Relaxed structures from a DFT study of the gas-phase protolysis Ru(EtCp)2 + CH3OH → Ru(CH3O)(EtCp) + EtCpH; EtCpH: 1-ethylcyclopentadiene

They can include metastable forms and fragments. Learned potentials proposed many of the starting structures.

A free molecule (8 C, 12 H, 1 O and 1 Ru atoms, singlet), relaxed in ωB97X-D3(BJ):
22
pbc="F F F"
Ru 1.004 0.5 0.957
C -2.148 -0.307 -0.753
H -1.946 0.69 -0.331
H -2.828 -0.19 -1.611
H -2.68 -0.895 0.012
C -0.847 -0.987 -1.176
H -1.062 -1.998 -1.567
H -0.383 -0.428 -2.006
C 0.164 -1.103 -0.07
C -0.096 -1.255 1.341
H -1.077 -1.27 1.813
C 1.155 -1.38 2.026
H 1.285 -1.474 3.103
C 2.197 -1.287 1.064
H 3.266 -1.307 1.275
C 1.597 -1.116 -0.229
H 2.132 -1.018 -1.174
C 0.033 2.987 -0.57
H -0.913 3.435 -0.215
H 0.697 3.806 -0.901
H -0.192 2.347 -1.443
O 0.642 2.251 0.455

The products' complex (15 C, 22 H, 1 O and 1 Ru atoms, singlet), relaxed in ωB97X-D3(BJ):
39
pbc="F F F"
Ru 0.86 0.003 0.279
C -2.504 -0.89 1.852
H -1.976 -1.555 1.152
H -2.282 -1.228 2.878
H -3.586 -1.016 1.689
C -2.082 0.559 1.63
H -2.37 0.895 0.619
H -2.615 1.223 2.336
C -0.611 0.816 1.756
C 0.357 -0.001 2.373
H 0.189 -0.963 2.859
C 1.643 0.605 2.133
H 2.604 0.215 2.469
C 1.411 1.785 1.364
H 2.215 2.467 1.08
C -0.028 2.215 1.595
H -0.166 2.831 2.506
C -1.605 -1.254 -2.469
H -2.216 -1.015 -3.353
H -1.915 -0.595 -1.645
H -1.819 -2.3 -2.194
C -0.124 -1.037 -2.765
H 0.21 -1.703 -3.581
H 0.038 -0.007 -3.11
C 0.773 -1.285 -1.587
C 2.09 -0.723 -1.402
H 2.613 -0.08 -2.108
C 2.608 -1.221 -0.173
H 3.591 -1.004 0.242
C 1.601 -2.044 0.424
H 1.69 -2.579 1.368
C 0.478 -2.096 -0.468
H -0.44 -2.657 -0.309
C 0.389 2.197 -1.646
H -0.336 2.717 -2.305
H 1.188 1.788 -2.305
H 0.876 2.976 -1.02
O -0.273 1.228 -0.903
H -0.473 2.735 0.739
